Relaxed surfaces of BaMn2Bi2 (P-3m1)

Miller indices refer to the conventional cell with roughly a = 4.7 Å, c = 8.2 Å. A slab's termination, or an adsorbate's site, needn't be the most stable one. Unless it was free, the lattice is the bulk crystal's, which may come from another functional.

A (01-11) slab (4 Ba, 8 Bi and 8 Mn atoms), relaxed in r2SCAN+rVV10:
20
Lattice="4.7269 0 0 -2.3634 9.1369 0 0 0 28.829" pbc="T T F"
Bi 0 6.495 8.736
Ba 0 0.01 8.933
Bi 2.363 2.622 9.101
Mn 2.363 5.341 9.82
Mn 0 3.913 9.979
Mn 0 6.944 11.575
Bi 2.363 8.383 12.382
Ba 2.363 1.847 12.566
Bi 0 4.442 12.827
Mn 2.363 5.892 13.595
Mn 2.363 8.743 15.246
Bi 2.363 1.056 16.014
Ba 0 3.651 16.275
Bi 2.363 6.252 16.459
Mn 0 7.69 17.265
Mn 2.363 1.585 18.862
Mn 0 0.157 19.019
Bi 0 2.876 19.74
Ba 2.363 5.488 19.907
Bi 0 8.141 20.104

A (10-10) slab (8 Ba, 16 Bi and 16 Mn atoms), relaxed in r2SCAN+rVV10:
40
Lattice="8.1685 0 0 0 9.4538 0 0 0 32.1744" pbc="T T F"
Ba 0.103 0 8.134
Bi 2.211 2.382 9.195
Bi 2.211 7.072 9.195
Mn 2.961 0 10.555
Mn 2.968 4.727 10.572
Bi 5.844 4.727 10.589
Bi 5.868 0 10.668
Mn 4.332 2.375 10.99
Mn 4.332 7.079 10.99
Ba 8.165 2.417 11.964
Ba 8.165 7.037 11.964
Mn 5.006 4.727 13.346
Bi 2.222 0 13.358
Mn 5.014 0 13.417
Bi 2.212 4.727 13.384
Mn 3.168 2.361 14.718
Bi 5.943 2.374 14.742
Mn 3.168 7.093 14.718
Bi 5.943 7.08 14.742
Ba 8.168 0 16.069
Ba 8.162 4.727 16.117
Bi 2.218 2.353 17.444
Bi 2.218 7.1 17.444
Mn 4.994 2.366 17.469
Mn 4.994 7.087 17.469
Mn 3.156 0 18.841
Bi 5.949 0 18.802
Mn 3.147 4.727 18.769
Bi 5.939 4.727 18.828
Ba 8.165 2.31 20.222
Ba 8.165 7.143 20.222
Mn 3.829 2.352 21.196
Mn 3.829 7.102 21.196
Bi 2.293 4.727 21.518
Bi 2.317 0 21.598
Mn 5.193 0 21.614
Mn 5.2 4.727 21.632
Bi 5.95 2.345 22.991
Bi 5.95 7.108 22.991
Ba 8.058 4.727 24.052

A (10-11) slab (4 Ba, 8 Bi and 8 Mn atoms), relaxed in r2SCAN+rVV10:
20
Lattice="4.7269 0 0 2.3634 9.1369 0 0 0 29.6646" pbc="T T F"
Bi 2.363 1.402 7.751
Mn 4.727 1.53 9.318
Ba 4.727 7.511 9.338
Mn 2.363 2.804 10.067
Bi 4.727 4.14 10.77
Bi 2.363 8.676 11.555
Mn 4.727 2.061 12.775
Ba 2.363 5.48 13.035
Mn 4.727 8.877 13.201
Bi 2.363 2.236 14.423
Bi 4.727 6.855 15.261
Mn 2.363 0.214 16.484
Ba 4.727 3.61 16.648
Mn 2.363 7.03 16.909
Bi 4.727 0.415 18.128
Bi 2.363 4.95 18.913
Mn 4.727 6.282 19.621
Ba 2.363 1.58 20.346
Mn 2.363 7.56 20.365
Bi 4.727 7.689 21.933

A (20-21) slab (6 Ba, 12 Bi and 12 Mn atoms), relaxed in r2SCAN+rVV10 with the first 13 atoms held:
30
Lattice="4.7269 0 0 2.3634 16.8421 0 0 0 27.9542" pbc="T T F"
Bi 4.727 0.832 11.871
Ba 2.363 6.929 11.992
Bi 4.727 13.025 12.113
Mn 4.727 3.533 12.548
Mn 2.363 1.405 13.421
Bi 4.727 8.756 13.856
Ba 2.363 14.852 13.977
Bi 2.363 4.106 14.098
Mn 4.727 11.457 14.533
Mn 2.363 9.329 15.407
Bi 4.727 16.679 15.842
Ba 4.727 5.934 15.963
Bi 2.363 12.03 16.083
Bi 2.363 1.81 7.761
Ba 4.727 8.013 8.345
Mn 4.727 2.212 9.243
Mn 2.363 3.486 9.936
Bi 2.363 9.884 9.885
Ba 4.727 16.046 9.995
Bi 4.727 5.049 10.083
Mn 4.727 10.304 11.422
Mn 2.363 11.236 12.568
Mn 4.727 1.238 16.327
Mn 2.363 2.719 16.68
Bi 2.363 7.815 17.775
Ba 4.727 13.726 17.968
Mn 4.727 9.288 18.075
Bi 4.727 3.203 18.183
Mn 2.363 10.577 18.699
Bi 4.727 11.118 20.125

A (20-21) slab (6 Ba, 12 Bi and 12 Mn atoms), relaxed in r2SCAN+rVV10 with the first 13 atoms held:
30
Lattice="4.7269 0 0 2.3634 16.8421 0 0 0 27.9542" pbc="T T F"
Bi 4.727 0.832 11.871
Ba 2.363 6.929 11.992
Bi 4.727 13.025 12.113
Mn 4.727 3.533 12.548
Mn 2.363 1.405 13.421
Bi 4.727 8.756 13.856
Ba 2.363 14.852 13.977
Bi 2.363 4.106 14.098
Mn 4.727 11.457 14.533
Mn 2.363 9.329 15.407
Bi 4.727 16.679 15.842
Ba 4.727 5.934 15.963
Bi 2.363 12.03 16.083
Bi 2.363 1.811 7.77
Ba 4.727 8.001 8.329
Mn 4.727 2.212 9.249
Bi 2.363 9.874 9.866
Mn 2.363 3.473 9.96
Ba 4.727 16.039 9.995
Bi 4.727 5.044 10.095
Mn 4.727 10.295 11.411
Mn 2.363 11.235 12.539
Mn 4.727 1.289 16.206
Mn 2.363 2.698 16.681
Bi 2.363 7.804 17.779
Ba 4.727 13.744 17.964
Bi 4.727 3.191 18.126
Mn 4.727 9.247 18.122
Mn 2.363 10.586 18.668
Bi 4.727 11.132 20.112
